Relaxed structures from a DFT study of the intrinsic stacking fault on (111) in a random zinc-blende Ga0.5In0.5As alloy

They can include metastable forms and reference structures, such as a clean host or a free molecule. Learned potentials proposed many of the starting structures, and made any amorphous part.

The alloy (72 As, 36 Ga and 36 In atoms), relaxed in r2SCAN:
144
Lattice="12.4885 -7.2103 0 0 14.4205 0 -2.0814 1.2017 20.4189" pbc="T T T"
In 2.14 -1.188 0.431
Ga 6.164 -1.163 0.397
In 10.412 -1.213 0.428
Ga 4.135 2.438 0.385
In 8.227 2.409 0.391
Ga 6.172 5.993 0.429
In 0.08 9.561 0.394
Ga 4.186 9.578 0.431
In 0.064 2.415 0.492
Ga 2.161 5.991 0.468
Ga 10.386 6.009 0.502
In 8.271 9.607 0.481
As 6.097 -1.122 2.887
As 3.988 2.365 2.89
As 6.153 6.048 2.903
As 4.188 9.467 2.911
As 8.283 2.406 3.005
As 2.09 5.971 2.993
As 10.534 6.087 2.969
As 0.026 9.418 3.021
As 8.472 -4.667 3.08
As 10.506 -1.24 3.069
As 2.077 -1.091 3.069
As 0.023 2.457 3.145
Ga 0.03 0.078 3.834
Ga 4.127 0.063 3.791
Ga 2.076 3.635 3.846
In 6.115 3.59 3.831
In 10.451 3.598 3.838
Ga 4.147 7.15 3.801
In 8.321 7.254 3.836
In 2.106 10.794 3.798
In 6.224 -3.581 3.858
Ga 10.489 -3.547 3.903
In 8.295 -0.045 3.906
Ga 0.046 7.111 3.88
As -0.022 0.021 6.287
As 4.268 0.061 6.269
As 2.09 3.756 6.333
As 4.3 7.123 6.312
As 10.411 -3.449 6.365
As -0.078 7.135 6.368
As 2.134 10.773 6.389
As 6.355 -3.665 6.489
As 8.268 -0.018 6.549
As 6.104 3.522 6.454
As 10.38 3.461 6.454
As 8.231 7.26 6.455
Ga 10.385 1.116 7.201
In 2.112 1.256 7.208
Ga 0.001 4.804 7.182
Ga 4.156 4.803 7.236
In 2.131 8.307 7.221
In 10.387 -5.914 7.27
In 4.216 -2.372 7.279
Ga 8.341 -2.4 7.26
Ga 6.207 1.197 7.252
In 8.257 4.777 7.269
Ga 6.225 8.402 7.274
In 0.012 12 7.256
As 10.432 1.2 9.65
As 8.286 -2.507 9.719
As 6.083 1.221 9.723
As 0.055 4.647 9.661
As 4.253 4.733 9.727
As 2.24 8.401 9.839
As 6.218 8.418 9.781
As 10.409 -5.846 9.905
As 2.081 1.177 9.862
As 8.255 4.927 9.869
As 4.033 11.966 9.896
As 0.114 12.114 9.871
In 10.442 -1.263 10.563
Ga 4.104 2.404 10.616
In 8.271 2.412 10.577
Ga 6.191 6.039 10.572
Ga 8.267 9.623 10.603
Ga 2.104 -1.163 10.733
In 6.193 -1.225 10.675
Ga 0.053 2.374 10.656
In 2.111 5.924 10.66
In 10.443 6.092 10.718
In 0.068 9.609 10.653
Ga 4.199 9.623 10.666
As 6.194 6.015 13.024
As 8.196 -4.654 13.073
As 4.035 2.34 13.114
As 10.501 -1.115 13.184
As 0.11 2.319 13.151
As 8.344 2.448 13.191
As 4.143 9.719 13.151
As 2.091 13.209 13.215
As 6.128 -1.201 13.306
As 1.966 5.878 13.284
As 10.563 6.093 13.325
As 0.153 9.512 13.277
In 8.3 7.284 13.94
In 10.459 -3.605 13.984
Ga 4.095 0.021 14.025
In 6.154 3.593 14.045
In 4.102 7.224 14.018
Ga 2.105 10.843 13.999
Ga 6.164 10.852 14
Ga 0.119 0.009 14.074
In 8.318 0.02 14.106
Ga 2.059 3.534 14.059
In 10.513 3.59 14.128
Ga 0.024 7.168 14.08
As 4.16 0.162 16.508
As -0.114 7.12 16.547
As 8.338 7.21 16.543
As 2.034 10.834 16.469
As 6.231 10.81 16.465
As 10.546 -3.558 16.607
As 0.178 -0.056 16.568
As 2.053 3.585 16.564
As 4.13 7.063 16.631
As 8.311 0.202 16.716
As 10.545 3.54 16.749
As 6.108 3.586 16.691
In 10.492 -6.04 17.435
In 4.133 -2.319 17.402
In 8.353 -2.345 17.381
Ga 6.178 1.245 17.443
Ga 2.126 1.251 17.413
Ga 0.054 4.814 17.426
In 2.012 8.38 17.444
Ga 0.094 12.008 17.415
Ga 10.46 1.173 17.476
Ga 4.06 4.752 17.465
In 8.329 4.778 17.483
In 6.223 8.38 17.508
As 6.122 1.127 19.925
As 2.158 1.32 19.91
As 0.105 4.874 19.94
As -1.933 8.289 19.939
As 0.163 11.968 19.915
As 8.32 -2.459 19.982
As 4.006 4.883 19.959
As 4.044 -2.334 20.055
As 8.33 4.891 20.102
As 6.197 8.282 20.141
As 10.312 8.343 20.054
As 2.089 8.428 20.088

The alloy (72 As, 36 Ga and 36 In atoms), relaxed in r2SCAN:
144
Lattice="12.4885 -7.2103 0 0 14.4205 0 0 -2.4034 20.4171" pbc="T T T"
In 10.332 -1.165 0.379
Ga 6.216 -1.145 0.417
In 0.051 2.391 0.45
Ga 4.239 2.395 0.426
Ga 8.242 2.392 0.409
In 2.123 5.938 0.416
Ga 6.261 5.939 0.439
Ga 0.017 9.607 0.402
Ga 8.245 -4.774 0.497
In 2.145 -1.207 0.479
In 10.37 5.998 0.469
In 4.191 9.674 0.453
As 6.074 -1.225 2.913
As 8.226 2.454 2.885
As 6.27 5.838 2.919
As 0.15 9.688 2.895
As 8.176 -4.735 2.963
As 10.375 -1.176 2.998
As 4.172 2.371 2.968
As 2.082 5.802 3.035
As 2.109 -1.161 3.134
As 0.116 2.356 3.085
As 10.564 6.147 3.072
As 4.144 9.734 3.086
Ga 6.195 -3.534 3.813
Ga 4.153 0.038 3.841
In 8.206 0.002 3.83
Ga 6.223 3.534 3.811
In 10.422 3.638 3.795
In 0.044 7.225 3.846
In 4.18 7.181 3.772
Ga 2.1 10.889 3.841
In 10.394 -3.634 3.902
Ga 0.091 0.047 3.904
Ga 2.135 3.499 3.893
In 8.31 7.207 3.872
As 6.34 -3.541 6.284
As 4.164 0.155 6.331
As 6.379 3.51 6.317
As 2.047 10.832 6.29
As 0.007 0.152 6.367
As 2.01 3.529 6.377
As 10.316 3.646 6.425
As 4.216 7.166 6.371
As 10.356 -3.619 6.547
As 8.187 -0.079 6.454
As 12.464 -0.136 6.459
As 8.44 7.143 6.498
Ga 12.471 -2.485 7.199
Ga 8.29 -2.405 7.244
In 4.18 -2.345 7.207
Ga 2.081 1.2 7.191
Ga 6.233 1.195 7.24
In 4.217 4.706 7.224
Ga 10.427 -6.004 7.259
In 10.339 1.175 7.272
Ga 8.313 4.787 7.267
In 12.459 4.899 7.268
In 2.101 8.392 7.263
In 6.296 8.438 7.273
As 0.03 4.813 9.649
As 10.369 -6.111 9.721
As 8.16 -2.38 9.711
As 2.13 1.049 9.671
As 6.327 1.133 9.732
As 4.322 4.798 9.841
As 8.298 4.812 9.776
As 4.153 -2.424 9.86
As 10.334 1.321 9.871
As 6.115 8.361 9.891
As 2.193 8.511 9.878
As -0.001 12.185 9.901
Ga 6.181 -1.202 10.604
In 10.35 -1.199 10.57
In 0.03 2.354 10.572
Ga 8.274 2.436 10.568
Ga 10.347 6.013 10.601
In 8.274 -4.823 10.665
Ga 2.129 -1.226 10.662
In 4.186 2.324 10.672
In 2.156 6.004 10.663
Ga 6.279 6.018 10.668
In 0.03 9.706 10.718
Ga 4.188 9.652 10.729
As 8.282 2.409 13.018
As 6.119 -1.271 13.098
As 10.277 6.14 13.069
As 2.188 -1.281 13.156
As 10.424 -1.184 13.182
As 0.092 2.497 13.196
As 6.222 6.108 13.157
As 4.182 9.6 13.21
As 8.212 -4.805 13.296
As 4.039 2.272 13.3
As 2.244 5.901 13.289
As 0.152 9.707 13.324
Ga 6.182 -3.582 14.022
In 0.037 0.006 13.978
In 8.24 -0.018 14.012
In 6.187 3.607 14.016
In 10.375 3.667 13.984
Ga 4.188 7.241 14.023
Ga 8.253 7.247 13.97
In 10.393 -3.6 14.142
Ga 4.152 -0.078 14.054
Ga 2.097 3.564 14.12
In 0.1 7.195 14.082
Ga 2.212 10.823 14.055
As 8.319 7.21 16.424
As 6.247 -3.431 16.508
As 4.108 7.244 16.503
As 2.277 10.756 16.541
As 4.158 -0.033 16.558
As 8.196 -0.019 16.649
As 0.11 0.064 16.598
As 6.221 3.437 16.628
As 1.953 3.518 16.597
As 10.406 3.59 16.598
As 0.117 7.152 16.691
As 10.372 -3.419 16.761
Ga 4.212 -2.364 17.428
Ga 2.147 1.169 17.388
In 4.118 4.769 17.44
Ga 2.123 8.41 17.396
In 6.245 8.506 17.378
In 0.112 11.991 17.373
In 10.401 -5.972 17.451
Ga 8.247 -2.328 17.462
Ga 6.174 1.126 17.472
In 10.403 1.132 17.508
Ga 0.019 4.822 17.492
In 8.277 4.81 17.5
As 4.262 -2.339 19.939
As 2.232 1.094 19.874
As 2.008 8.369 19.886
As 6.336 -5.88 20.024
As 8.17 -2.32 19.958
As 6.246 1.204 19.978
As 0.024 4.877 19.961
As 0.013 11.971 19.975
As 10.294 -6.097 20.075
As 10.363 1.063 20.137
As 4.295 4.771 20.07
As 8.195 4.883 20.129

The alloy (72 As, 36 Ga and 36 In atoms), relaxed in r2SCAN:
144
Lattice="12.4885 -7.2103 0 0 14.4205 0 2.0814 1.2017 20.4215" pbc="T T T"
In 12.487 -4.812 0.405
In 6.27 -1.156 0.423
Ga 10.33 -1.164 0.404
In 4.187 2.405 0.448
Ga 8.273 2.434 0.431
In 12.457 2.425 0.371
In 2.098 5.966 0.445
In 4.2 9.59 0.425
Ga 2.094 13.208 0.402
Ga 6.317 5.992 0.489
Ga 10.351 6.016 0.486
Ga 8.347 9.565 0.498
As 10.263 -1.113 2.894
As 8.147 2.368 2.923
As 10.331 6.072 2.946
As 2.232 13.286 2.894
As 12.659 -4.661 3.022
As 12.483 2.414 2.992
As 6.261 5.97 3.011
As 4.17 9.426 3.043
As 8.352 9.467 2.963
As 6.228 -1.077 3.062
As 4.174 2.448 3.112
As 2.184 5.946 3.08
In 10.416 -3.581 3.844
Ga 4.184 0.077 3.821
Ga 8.284 0.061 3.8
Ga 6.224 3.63 3.849
In 10.3 3.59 3.811
Ga 8.312 7.151 3.838
In 12.527 7.266 3.808
In 6.257 10.806 3.795
In 12.469 -0.038 3.898
Ga 2.165 3.646 3.91
Ga 4.207 7.108 3.879
In 2.131 10.832 3.865
As 4.132 0.019 6.276
As 8.428 0.055 6.275
As 6.242 3.75 6.335
As 8.459 7.119 6.336
As 10.268 3.519 6.44
As 2.087 3.754 6.37
As 4.084 7.135 6.368
As 12.407 7.264 6.433
As 6.294 10.775 6.387
As 10.531 -3.666 6.477
As 12.435 -0.015 6.543
As 2.057 10.682 6.473
In 6.266 1.249 7.207
Ga 10.371 1.197 7.246
Ga 4.161 4.804 7.185
Ga 8.316 4.793 7.235
Ga 2.061 8.328 7.201
In 6.288 8.311 7.23
In 8.385 -2.382 7.271
Ga 12.508 -2.398 7.259
In 2.065 1.293 7.279
In 12.413 4.784 7.259
Ga 10.397 8.402 7.264
In 4.181 12.007 7.268
As 12.445 -2.507 9.718
As 10.241 1.22 9.715
As 4.21 4.649 9.663
As 8.407 4.729 9.729
As 2.106 8.408 9.652
As 6.394 8.401 9.849
As 10.377 8.419 9.771
As 8.191 -2.459 9.888
As 6.232 1.175 9.863
As 2.082 1.362 9.91
As 12.409 4.924 9.857
As 4.274 12.118 9.882
Ga 12.427 -4.802 10.593
Ga 8.26 2.396 10.61
In 12.433 2.409 10.567
In 2.111 5.946 10.571
Ga 10.352 6.041 10.559
Ga 6.271 -1.164 10.74
In 10.347 -1.224 10.666
Ga 4.21 2.38 10.666
In 6.267 5.923 10.668
In 4.226 9.613 10.665
Ga 8.357 9.623 10.668
In 2.105 13.299 10.715
As 10.371 6.019 13.007
As 12.359 -4.666 13.058
As 8.198 2.331 13.107
As 6.263 -1.207 13.225
As 4.269 2.334 13.162
As 12.519 2.434 13.181
As 2.181 6.085 13.193
As 8.305 9.722 13.157
As 10.285 -1.202 13.296
As 6.124 5.88 13.297
As 4.318 9.521 13.292
As 2.231 13.298 13.319
Ga 10.339 -3.569 13.978
Ga 4.274 0.014 14.043
In 2.11 3.595 14.005
In 10.324 3.589 13.996
In 8.276 7.216 13.997
In 12.467 7.283 13.961
Ga 6.269 10.852 14.024
Ga 8.266 0.023 14.053
In 12.478 0.002 14.093
Ga 6.237 3.533 14.068
Ga 4.178 7.179 14.098
In 2.181 10.8 14.14
As 10.417 -3.616 16.434
As 4.321 -0.051 16.522
As 6.188 10.847 16.504
As 8.335 0.166 16.551
As 2.168 3.639 16.632
As 6.239 3.577 16.574
As 10.276 3.585 16.631
As 8.316 7.048 16.606
As 4.024 7.13 16.565
As 12.502 7.207 16.569
As 12.453 0.177 16.7
As 2.194 10.754 16.764
Ga 4.202 4.79 17.35
In 8.338 -2.34 17.395
Ga 6.256 1.223 17.402
Ga 10.372 1.283 17.45
In 6.2 8.358 17.402
Ga 4.224 12.04 17.405
In 12.476 -2.341 17.475
In 2.174 1.151 17.476
Ga 8.272 4.749 17.468
In 12.454 4.771 17.501
Ga 2.074 8.385 17.493
In 10.378 8.397 17.499
As 4.18 4.777 19.814
As 6.153 1.151 19.888
As 10.471 1.326 19.94
As 4.196 12.111 19.898
As 8.476 -2.453 20.039
As 14.477 1.121 19.964
As 8.406 4.869 19.97
As 6.381 8.316 20.024
As 12.359 -2.351 20.112
As 12.338 4.892 20.126
As 10.421 8.428 20.133
As 2.049 15.473 20.114

The alloy (72 As, 36 Ga and 36 In atoms), relaxed in r2SCAN:
144
Lattice="12.4885 -7.2103 0 0 14.4205 0 0 -2.4034 20.4182" pbc="T T T"
In 4.196 -2.378 0.445
Ga 8.249 -2.42 0.415
In 2.159 1.223 0.426
Ga 6.22 1.222 0.372
In 10.33 1.209 0.383
In 0.042 4.783 0.393
Ga 4.232 4.754 0.438
Ga 8.231 4.785 0.421
In 2.099 8.477 0.389
Ga 6.262 8.402 0.458
In 10.375 8.364 0.472
Ga 0.014 12.055 0.457
As 8.242 -2.474 2.89
As 6.09 1.238 2.881
As 8.151 4.725 2.89
As 6.269 8.557 2.923
As 10.382 1.164 3.004
As 0.152 4.71 3.023
As 4.148 4.665 2.951
As 2.077 8.61 3.008
As 0.127 12.106 2.956
As 10.539 -6.118 3.077
As 4.178 -2.329 3.102
As 2.116 1.188 3.078
In 4.171 7.204 3.732
Ga 6.229 -3.556 3.803
In 8.2 -0.022 3.82
Ga 6.197 3.532 3.803
In 10.401 3.668 3.791
Ga 2.116 10.924 3.836
In 10.415 -3.629 3.898
Ga 0.094 0.005 3.854
Ga 4.156 0.045 3.862
Ga 2.128 3.523 3.88
In 0.052 7.191 3.875
In 8.309 7.168 3.865
As 6.35 -3.567 6.288
As 0.016 0.145 6.335
As 6.383 3.501 6.322
As 4.208 7.156 6.342
As 2.063 10.854 6.296
As 4.168 0.155 6.355
As 1.996 3.54 6.378
As 10.318 3.681 6.43
As 8.181 -0.095 6.452
As 12.463 -0.145 6.489
As 8.443 7.123 6.497
As 10.358 -3.61 6.551
Ga 10.432 -6.009 7.234
Ga 12.468 -2.487 7.233
In 4.201 -2.349 7.224
Ga 2.078 1.203 7.183
In 10.33 1.191 7.242
In 4.214 4.702 7.22
In 2.107 8.4 7.247
Ga 8.289 -2.416 7.258
Ga 6.24 1.19 7.25
Ga 8.307 4.783 7.291
In 12.472 4.909 7.281
In 6.291 8.412 7.268
As 10.373 -6.115 9.7
As 8.161 -2.385 9.722
As 2.124 1.048 9.662
As 6.332 1.127 9.74
As 0.024 4.803 9.676
As 10.329 1.326 9.849
As 4.318 4.799 9.839
As 8.296 4.807 9.796
As 4.16 -2.427 9.877
As 6.111 8.349 9.886
As 2.198 8.512 9.865
As 0.003 12.183 9.909
Ga 6.187 -1.203 10.623
In 10.347 -1.186 10.57
In 0.027 2.34 10.585
Ga 8.274 2.43 10.584
Ga 10.35 6.019 10.598
In 8.275 -4.837 10.652
Ga 2.131 -1.221 10.662
In 4.184 2.322 10.658
In 2.153 6.01 10.661
Ga 6.274 6.015 10.679
Ga 4.19 9.646 10.733
In 0.031 9.696 10.702
As 8.282 2.406 13.034
As 6.126 -1.266 13.118
As 10.286 6.161 13.065
As 2.187 -1.267 13.156
As 10.424 -1.162 13.183
As 0.093 2.494 13.208
As 6.217 6.113 13.169
As 4.18 9.6 13.215
As 8.21 -4.811 13.282
As 4.038 2.278 13.284
As 2.235 5.916 13.288
As 0.155 9.708 13.307
Ga 6.185 -3.589 14.019
In 0.042 0.007 14.016
In 6.181 3.608 14.015
In 10.385 3.683 13.951
Ga 4.178 7.241 14.036
Ga 8.255 7.245 13.977
Ga 2.206 10.834 14.038
In 10.386 -3.59 14.108
Ga 4.152 -0.068 14.056
In 8.245 -0.018 14.054
Ga 2.104 3.576 14.102
In 0.096 7.208 14.109
As 8.325 7.2 16.432
As 6.252 -3.46 16.503
As 4.084 7.235 16.521
As 2.264 10.771 16.518
As 4.157 -0.026 16.557
As 0.117 0.059 16.648
As 6.208 3.43 16.627
As 1.966 3.534 16.572
As 10.417 3.61 16.559
As 10.368 -3.417 16.721
As 8.208 -0.036 16.702
As 0.108 7.163 16.723
In 10.401 -5.947 17.439
Ga 4.215 -2.37 17.38
Ga 2.154 1.204 17.39
Ga 0.013 4.804 17.45
Ga 2.115 8.446 17.399
In 6.233 8.473 17.375
In 0.107 11.978 17.411
Ga 8.25 -2.368 17.475
Ga 6.175 1.12 17.474
In 10.405 1.183 17.515
In 4.117 4.764 17.475
In 8.278 4.784 17.475
As 4.285 -2.355 19.855
As 12.484 -2.387 19.889
As 2.233 1.267 19.866
As 2.01 8.532 19.879
As 8.172 -2.474 19.96
As 6.243 1.166 19.968
As 6.312 8.314 20.008
As 0.031 11.943 20.022
As 10.283 -5.974 20.054
As 10.376 1.36 20.135
As 4.271 4.742 20.116
As 8.204 4.728 20.096

The alloy (72 As, 36 Ga and 36 In atoms), relaxed in r2SCAN:
144
Lattice="12.4885 -7.2103 0 0 14.4205 0 2.0814 1.2017 20.4201" pbc="T T T"
In 4.188 -2.367 0.373
Ga 8.278 -2.378 0.426
In 2.176 1.247 0.413
Ga 6.257 1.233 0.414
In 10.327 1.195 0.371
In 0.042 4.794 0.382
Ga 4.237 4.795 0.436
Ga 8.233 4.806 0.445
Ga 12.47 4.809 0.413
In 2.124 8.428 0.408
Ga 6.255 8.333 0.506
In 10.332 8.362 0.455
As 8.344 -2.256 2.9
As 8.164 4.841 2.933
As 12.48 4.78 2.883
As 12.631 -2.516 3.008
As 10.331 1.1 2.994
As 6.259 1.261 2.95
As 4.181 4.784 2.955
As 2.207 8.332 3.033
As 6.227 8.284 2.999
As 4.157 12.213 2.994
As 2.209 1.306 3.058
As 10.245 8.331 3.06
In 6.251 10.826 3.748
Ga 8.277 0.043 3.794
Ga 4.226 0.111 3.812
Ga 6.206 3.624 3.803
In 10.315 3.591 3.799
Ga 4.194 7.116 3.836
In 12.502 7.24 3.839
In 10.402 -3.606 3.875
In 12.511 -0.058 3.926
Ga 2.178 3.638 3.851
Ga 8.262 7.132 3.865
In 2.118 10.816 3.865
As 4.165 0.036 6.276
As 8.408 0.041 6.282
As 6.231 3.745 6.312
As 2.094 3.767 6.332
As 4.071 7.13 6.347
As 10.277 3.522 6.438
As 8.452 7.102 6.363
As 6.293 10.764 6.354
As 10.528 -3.673 6.508
As 12.411 7.268 6.467
As 2.052 10.675 6.48
As 12.442 -0.012 6.57
Ga 10.362 1.194 7.232
In 6.276 1.262 7.236
Ga 4.16 4.804 7.177
Ga 8.31 4.776 7.234
Ga 2.068 8.327 7.221
In 6.274 8.305 7.22
In 4.188 12.01 7.243
In 8.37 -2.393 7.28
Ga 12.517 -2.401 7.258
In 2.083 1.309 7.261
In 12.417 4.784 7.281
Ga 10.393 8.394 7.29
As 12.458 -2.51 9.718
As 10.238 1.22 9.704
As 4.209 4.652 9.657
As 8.41 4.721 9.73
As 2.113 8.411 9.668
As 6.393 8.407 9.839
As 10.379 8.415 9.796
As 8.191 -2.463 9.896
As 6.239 1.182 9.884
As 2.089 1.373 9.897
As 12.415 4.924 9.877
As 4.277 12.121 9.862
Ga 12.435 -4.8 10.604
Ga 8.269 2.397 10.627
In 12.426 2.404 10.568
In 2.116 5.948 10.581
In 6.268 5.926 10.648
Ga 10.352 6.033 10.574
Ga 6.266 -1.167 10.737
In 10.356 -1.226 10.652
Ga 4.21 2.385 10.67
In 4.233 9.621 10.668
Ga 8.353 9.62 10.678
In 2.117 13.312 10.706
As 10.363 6.009 13.026
As 12.366 -4.66 13.072
As 8.202 2.328 13.122
As 6.254 -1.216 13.22
As 4.267 2.334 13.166
As 12.5 2.433 13.18
As 2.173 6.093 13.204
As 8.295 9.713 13.168
As 10.288 -1.208 13.282
As 6.114 5.878 13.273
As 4.316 9.523 13.292
As 2.237 13.315 13.311
Ga 10.332 -3.571 13.975
Ga 8.263 0.004 14.03
In 2.123 3.609 14.024
In 10.32 3.586 14.04
In 8.258 7.204 14.002
In 12.466 7.283 13.956
Ga 6.263 10.85 14.039
Ga 4.285 0.018 14.062
In 12.468 0.008 14.109
Ga 6.234 3.539 14.055
Ga 4.182 7.18 14.094
In 2.17 10.812 14.1
As 10.41 -3.607 16.431
As 4.348 -0.04 16.548
As 8.333 0.13 16.517
As 6.177 10.855 16.525
As 6.244 3.591 16.557
As 8.29 7.027 16.611
As 4.047 7.146 16.561
As 12.508 7.222 16.565
As 12.452 0.192 16.719
As 10.281 3.574 16.686
As 2.206 3.671 16.656
As 2.183 10.776 16.714
In 8.329 -2.357 17.431
In 12.487 -2.337 17.439
In 2.19 1.174 17.444
Ga 6.31 1.251 17.385
Ga 4.242 4.823 17.391
Ga 2.097 8.419 17.442
In 6.205 8.376 17.435
In 10.354 8.389 17.446
Ga 4.193 12.039 17.407
Ga 10.329 1.243 17.454
Ga 8.259 4.728 17.492
In 12.471 4.787 17.501
As 10.253 1.142 19.931
As 6.392 1.28 19.857
As 4.324 4.894 19.865
As 2.082 8.436 19.882
As 4.081 12.099 19.887
As 8.328 4.779 19.998
As 12.367 -2.365 20.052
As 12.427 4.947 20.118
As 6.363 8.348 20.064
As 10.272 8.323 20.06
As 8.419 11.891 20.083
As 2.107 15.55 20.063

The alloy (72 As, 36 Ga and 36 In atoms), relaxed in r2SCAN:
144
Lattice="12.4885 -7.2103 0 0 14.4205 0 -2.0814 1.2017 20.4214" pbc="T T T"
Ga 6.236 1.2 0.349
In 4.205 -2.372 0.381
Ga 8.3 -2.426 0.426
In 2.161 1.236 0.439
In 10.358 1.183 0.397
In 0.028 4.804 0.431
Ga 4.203 4.804 0.405
Ga 8.255 4.791 0.425
Ga 6.223 8.36 0.445
Ga -0.013 12.056 0.417
In 2.101 8.409 0.451
In 10.377 8.393 0.503
As 6.161 1.117 2.839
As 8.454 -2.497 2.904
As 4.015 4.841 2.905
As 8.284 4.782 2.892
As 6.079 8.352 2.908
As 0.017 12.19 2.89
As 4.181 -2.254 3.008
As 10.542 1.088 3.024
As 10.522 -5.918 3.122
As 2.115 1.274 3.099
As 0.033 4.786 3.084
As 2.058 8.281 3.097
Ga 10.471 -3.56 3.848
Ga 0.06 0.074 3.82
Ga 4.16 0.062 3.819
In 6.138 3.567 3.791
In 10.45 3.598 3.795
Ga 4.134 7.138 3.831
In 8.291 7.248 3.825
In 2.073 10.829 3.794
In 6.267 -3.619 3.85
In 8.315 -0.047 3.868
Ga 2.075 3.644 3.871
Ga 0.024 7.117 3.911
As 10.399 -3.435 6.331
As 0 0.018 6.285
As 4.277 0.053 6.3
As 4.309 7.106 6.342
As 6.11 3.509 6.43
As 10.379 3.469 6.428
As 2.081 3.762 6.361
As -0.097 7.144 6.398
As 2.115 10.781 6.392
As 8.268 -0.012 6.529
As 8.23 7.268 6.454
As 6.376 10.731 6.488
In 10.398 -5.903 7.24
Ga 10.372 1.132 7.208
In 2.121 1.256 7.228
Ga -0.015 4.808 7.19
Ga 4.165 4.788 7.247
In 2.13 8.308 7.218
In 4.224 -2.395 7.265
Ga 8.342 -2.395 7.255
Ga 6.216 1.197 7.256
In 8.256 4.779 7.25
Ga 6.23 8.392 7.302
In 0 12.005 7.274
As 8.286 -2.502 9.713
As 6.084 1.224 9.723
As 10.422 1.213 9.657
As 0.041 4.651 9.666
As 4.256 4.727 9.737
As 2.237 8.404 9.838
As 6.215 8.418 9.802
As 10.412 -5.837 9.882
As 2.078 1.18 9.879
As 8.25 4.928 9.853
As 4.032 11.956 9.886
As 0.105 12.118 9.884
In 10.435 -1.253 10.568
Ga 4.107 2.399 10.627
In 8.264 2.42 10.582
Ga 6.195 6.035 10.58
Ga 8.274 9.624 10.596
Ga 2.108 -1.169 10.731
In 6.188 -1.225 10.661
Ga 0.047 2.38 10.665
In 2.107 5.925 10.651
In 10.431 6.106 10.707
In 0.068 9.611 10.659
Ga 4.191 9.622 10.683
As 6.207 6.006 13.032
As 8.208 -4.661 13.064
As 4.044 2.333 13.123
As 10.502 -1.113 13.189
As 0.11 2.329 13.161
As 8.344 2.442 13.191
As 4.136 9.714 13.172
As 2.099 13.205 13.215
As 6.129 -1.208 13.288
As 1.964 5.88 13.278
As 10.559 6.105 13.312
As 0.159 9.518 13.286
In 10.454 -3.599 14.001
Ga 4.104 0.011 14.031
In 4.108 7.207 14.017
In 8.301 7.287 13.965
Ga 6.175 10.846 13.975
Ga 2.1 10.852 14.034
Ga 0.123 0.01 14.054
In 8.31 0.011 14.101
Ga 2.071 3.54 14.058
In 6.159 3.585 14.057
In 10.509 3.603 14.103
Ga 0.022 7.175 14.086
As 6.246 10.807 16.43
As 0.174 -0.053 16.54
As 4.168 0.143 16.517
As 2.007 10.859 16.52
As 10.526 -3.543 16.63
As 2.072 3.592 16.561
As 4.134 7.038 16.631
As -0.123 7.134 16.551
As 8.332 7.215 16.573
As 8.289 0.191 16.71
As 6.114 3.569 16.706
As 10.515 3.558 16.717
In 10.508 -6.036 17.418
In 4.164 -2.347 17.401
In 8.328 -2.339 17.418
Ga 2.125 1.246 17.372
Ga 10.424 1.198 17.433
Ga 0.062 4.814 17.395
In 2.027 8.378 17.416
Ga 0.028 12.033 17.431
Ga 6.174 1.235 17.473
Ga 4.089 4.733 17.5
In 8.316 4.775 17.505
In 6.2 8.398 17.491
As 2.197 1.266 19.837
As 10.414 1.211 19.87
As 0.131 4.883 19.876
As -0.08 12.09 19.923
As 8.227 -2.367 20.027
As 6.112 1.122 19.959
As 4.156 4.78 20.003
As 2.174 8.356 20.04
As 10.432 8.353 20.031
As 4.261 11.904 20.044
As 8.288 4.934 20.121
As 6.132 8.343 20.115
